Relaxed surfaces of NbCoSn (F-43m)

Miller indices refer to the conventional cell with roughly a = 5.9 Å. A slab's termination, or an adsorbate's site, needn't be the most stable one. Unless it was free, the lattice is the bulk crystal's, which may come from another functional.

A (111) slab (5 Co, 5 Nb and 5 Sn atoms), relaxed in r2SCAN with the first 7 atoms held:
15
Lattice="4.1932 0 0 -2.0966 3.6314 0 0 0 30.1869" pbc="T T F"
Co 0 0 11.67
Nb 0 2.421 12.526
Sn 0 0 14.238
Co 0 2.421 15.093
Nb 2.097 1.21 15.949
Sn 0 2.421 17.661
Co 2.097 1.21 18.517
Sn 0 2.421 7.481
Co 2.097 1.21 8.27
Nb 0 0 9.055
Sn 2.097 1.21 10.807
Nb 0 0 19.356
Sn 2.097 1.21 21.091
Co 0 0 21.982
Nb 0 2.421 22.696

A (100) slab (10 Co, 10 Nb and 10 Sn atoms), relaxed in r2SCAN:
30
Lattice="5.9301 0 0 0 5.9301 0 0 0 29.6053" pbc="T T F"
Co 1.483 4.448 7.69
Sn 3.111 0.146 8.719
Sn 5.784 2.819 8.719
Nb 2.852 3.078 8.987
Nb 0.113 5.817 8.987
Co 1.483 1.483 10.371
Co 4.448 4.448 10.371
Nb 0.007 2.973 11.805
Nb 2.958 5.922 11.805
Sn 5.923 0.007 11.869
Sn 2.973 2.958 11.869
Co 4.448 1.483 13.311
Co 1.483 4.448 13.32
Nb 0.004 0 14.803
Sn 2.969 0 14.803
Nb 2.961 2.965 14.803
Sn 5.926 2.965 14.803
Co 1.483 1.483 16.286
Co 4.448 4.448 16.295
Sn 2.973 2.973 17.737
Sn 5.923 5.923 17.737
Nb 2.958 0.008 17.801
Nb 0.007 2.957 17.801
Co 4.448 1.483 19.234
Co 1.483 4.448 19.234
Nb 0.113 0.113 20.619
Nb 2.852 2.852 20.619
Sn 5.784 3.111 20.887
Sn 3.111 5.784 20.887
Co 1.483 1.483 21.915

A (110) slab (7 Co, 7 Nb and 7 Sn atoms), relaxed in r2SCAN:
21
Lattice="4.1932 0 0 0 5.9301 0 0 0 27.3597" pbc="T T F"
Sn 0 3.051 7.19
Nb 0 0.034 7.535
Co 2.097 1.458 7.555
Nb 2.097 2.909 9.409
Co 0 4.473 9.439
Sn 2.097 5.878 9.558
Nb 0 0.011 11.608
Co 2.097 1.47 11.602
Sn 0 2.975 11.552
Nb 2.097 2.95 13.68
Co 0 4.442 13.68
Sn 2.097 5.912 13.68
Nb 0 0.011 15.752
Co 2.097 1.47 15.758
Sn 0 2.975 15.808
Sn 2.097 5.878 17.802
Co 0 4.473 17.921
Nb 2.097 2.909 17.951
Nb 0 0.034 19.825
Co 2.097 1.458 19.805
Sn 0 3.051 20.17

A (331) slab (10 Co, 10 Nb and 10 Sn atoms), relaxed in r2SCAN with the first 12 atoms held:
30
Lattice="4.1932 0 0 2.0966 9.1389 0 0 0 27.7044" pbc="T T F"
Sn 4.193 3.848 11.471
Co 2.097 2.405 11.812
Nb 4.193 0.962 12.152
Sn 2.097 7.215 12.832
Co 4.193 5.772 13.172
Nb 2.097 4.329 13.512
Sn 2.097 1.443 14.192
Co 0 0 14.532
Nb 4.193 7.696 14.873
Sn 4.193 4.81 15.553
Co 2.097 3.367 15.893
Nb 4.193 1.924 16.233
Sn 4.194 2.758 7.47
Co 2.098 1.386 7.872
Nb 2.096 9.077 8.211
Sn 2.097 6.221 8.603
Co 4.194 4.783 9.103
Nb 2.097 3.371 9.371
Sn 2.096 0.473 10.173
Co 2.096 8.177 10.421
Nb 4.193 6.704 10.743
Sn 2.097 8.168 16.921
Co 4.194 6.758 17.301
Nb 2.096 5.268 17.636
Sn 2.097 2.313 18.224
Co 4.194 0.942 18.643
Nb 4.194 8.615 18.918
Co 2.094 4.217 19.814
Sn 4.191 5.821 19.794
Nb 4.195 2.92 20.129

A (210) slab (20 Co, 20 Nb and 20 Sn atoms), relaxed in r2SCAN:
60
Lattice="5.9301 0 0 0 13.2602 0 0 0 28.0402" pbc="T T F"
Co 4.317 1.947 7.581
Sn 5.801 6.569 7.913
Sn 2.744 13.159 7.867
Nb 5.781 0.107 8.275
Nb 2.902 6.717 8.273
Co 1.608 4.753 8.824
Co 4.475 11.35 8.841
Sn 2.945 9.361 9.232
Sn 0.07 2.782 9.302
Nb 3.015 2.589 9.402
Nb 0.002 9.215 9.408
Co 1.429 0.669 10.043
Co 4.425 7.32 10.053
Nb 3.02 11.954 10.648
Nb 0.085 5.324 10.677
Sn 3.062 5.277 10.771
Sn 0.059 11.897 10.758
Co 1.493 9.905 11.335
Co 4.494 3.29 11.373
Sn 2.964 1.317 12.031
Nb 5.929 1.337 12.023
Sn 0.006 7.951 12.038
Nb 2.968 7.974 12.02
Co 1.516 5.981 12.689
Co 4.467 12.603 12.703
Sn 2.976 10.614 13.335
Sn 0.033 3.986 13.353
Nb 2.993 3.965 13.369
Nb 0.013 10.604 13.371
Co 1.499 1.985 14.024
Co 4.464 8.623 14.016
Nb 2.978 0.004 14.67
Nb 0.028 6.643 14.671
Sn 2.998 6.623 14.687
Sn 0.011 13.254 14.705
Co 1.502 11.265 15.337
Co 4.481 4.627 15.352
Nb 0.003 2.634 16.02
Sn 2.971 2.657 16.003
Nb 2.964 9.271 16.017
Sn 5.929 9.291 16.01
Co 4.458 0.703 16.705
Co 1.529 7.318 16.667
Sn 0.097 5.331 17.269
Sn 3.024 11.971 17.283
Nb 3.05 5.284 17.363
Nb 0.055 11.914 17.392
Co 1.46 3.288 17.987
Co 4.394 9.939 17.997
Nb 2.967 1.393 18.632
Nb 0.05 8.019 18.638
Sn 3.035 7.826 18.738
Sn 5.91 1.247 18.808
Co 4.573 5.855 19.217
Co 1.51 12.518 19.199
Nb 5.867 3.891 19.767
Nb 2.816 10.501 19.765
Sn 2.836 4.039 20.128
Sn 5.709 10.709 20.173
Co 1.352 8.661 20.459
